Relaxed crystal structures

KGeSb (P63mc), relaxed in r2SCAN+rVV10:
{"group": "P6_3mc", "cell": {"a": 4.128, "c": 12.81}, "sites": [["K", "2b", "1/3", "2/3", 0.196], ["Ge", "2a", 0, 0, 0.0048], ["Sb", "2b", "1/3", "2/3", 0.9021]]}

KGe2Si5Sb (R3m), relaxed in r2SCAN+rVV10:
{"group": "R3m", "cell": {"a": 3.917, "c": 48.668}, "sites": [["Sb", "3a", 0, 0, 0], ["Ge", "3a", 0, 0, 0.3601], ["Si", "3a", 0, 0, 0.4094], ["Si", "3a", 0, 0, 0.7579], ["Si", "3a", 0, 0, 0.8064], ["Si", "3a", 0, 0, 0.1552], ["Si", "3a", 0, 0, 0.2033], ["Ge", "3a", 0, 0, 0.5557], ["K", "3a", 0, 0, 0.2726]]}

KNaSn2Sb2 (P3m1), relaxed in r2SCAN+rVV10:
{"group": "P3m1", "cell": {"a": 4.339, "c": 12.339}, "sites": [["Sn", "1a", 0, 0, 0], ["K", "1b", "1/3", "2/3", 0.2134], ["Sb", "1c", "2/3", "1/3", 0.4141], ["Sn", "1a", 0, 0, 0.5314], ["Na", "1c", "2/3", "1/3", 0.7114], ["Sb", "1b", "1/3", "2/3", 0.8823]]}

KSnSb (R-3m), relaxed in r2SCAN+rVV10:
{"group": "R-3m", "cell": {"a": 4.376, "c": 39.019}, "sites": [["K", "3a", 0, 0, 0], ["K", "3b", 0, 0, 0.5], ["Sb", "6c", 0, 0, 0.3972], ["Sn", "6c", 0, 0, 0.233]]}

K2SnSbCl (P3m1), relaxed in r2SCAN+rVV10:
{"group": "P3m1", "cell": {"a": 4.373, "c": 10.207}, "sites": [["Sb", "1a", 0, 0, 0], ["Sn", "1b", "1/3", "2/3", 0.1404], ["K", "1a", 0, 0, 0.3944], ["Cl", "1c", "2/3", "1/3", 0.5724], ["K", "1b", "1/3", "2/3", 0.7517]]}

KAlSnSb2 (P3m1), relaxed in r2SCAN+rVV10:
{"group": "P3m1", "cell": {"a": 4.337, "c": 10.307}, "sites": [["Sb", "1a", 0, 0, 0], ["Al", "1b", "1/3", "2/3", 0.0921], ["Sb", "1b", "1/3", "2/3", 0.3526], ["Sn", "1c", "2/3", "1/3", 0.4875], ["K", "1b", "1/3", "2/3", 0.7481]]}

CsKSn2Sb2 (P3m1), relaxed in r2SCAN+rVV10:
{"group": "P3m1", "cell": {"a": 4.423, "c": 13.56}, "sites": [["Sn", "1a", 0, 0, 0], ["K", "1b", "1/3", "2/3", 0.1909], ["Sb", "1c", "2/3", "1/3", 0.3701], ["Sn", "1a", 0, 0, 0.4737], ["Cs", "1c", "2/3", "1/3", 0.6915], ["Sb", "1b", "1/3", "2/3", 0.8965]]}

KGeSb (R3m), relaxed in r2SCAN+rVV10:
{"group": "R3m", "cell": {"a": 4.121, "c": 19.286}, "sites": [["Sb", "3a", 0, 0, 0], ["Ge", "3a", 0, 0, 0.4017], ["K", "3a", 0, 0, 0.1953]]}

KGeSb (R3m), relaxed in HSEsol:
{"group": "R3m", "cell": {"a": 4.082, "c": 19.403}, "sites": [["Sb", "3a", 0, 0, 0], ["Ge", "3a", 0, 0, 0.4007], ["K", "3a", 0, 0, 0.1951]]}

KGeSb (R-3m), relaxed in r2SCAN+rVV10:
{"group": "R-3m", "cell": {"a": 4.122, "c": 38.557}, "sites": [["K", "3a", 0, 0, 0], ["K", "3b", 0, 0, 0.5], ["Sb", "6c", 0, 0, 0.4018], ["Ge", "6c", 0, 0, 0.1026]]}

KGeSb (Pnma), relaxed in r2SCAN+rVV10:
{"group": "Pnma", "cell": {"a": 10.434, "b": 6.786, "c": 11.897}, "sites": [["K", "4c", 0.0153, 0.25, 0.6934], ["K", "4c", 0.8768, 0.25, 0.1095], ["Ge", "4c", 0.4111, 0.25, 0.0787], ["Ge", "4c", 0.2157, 0.25, 0.9485], ["Sb", "8d", 0.2004, 0.0425, 0.1434]]}
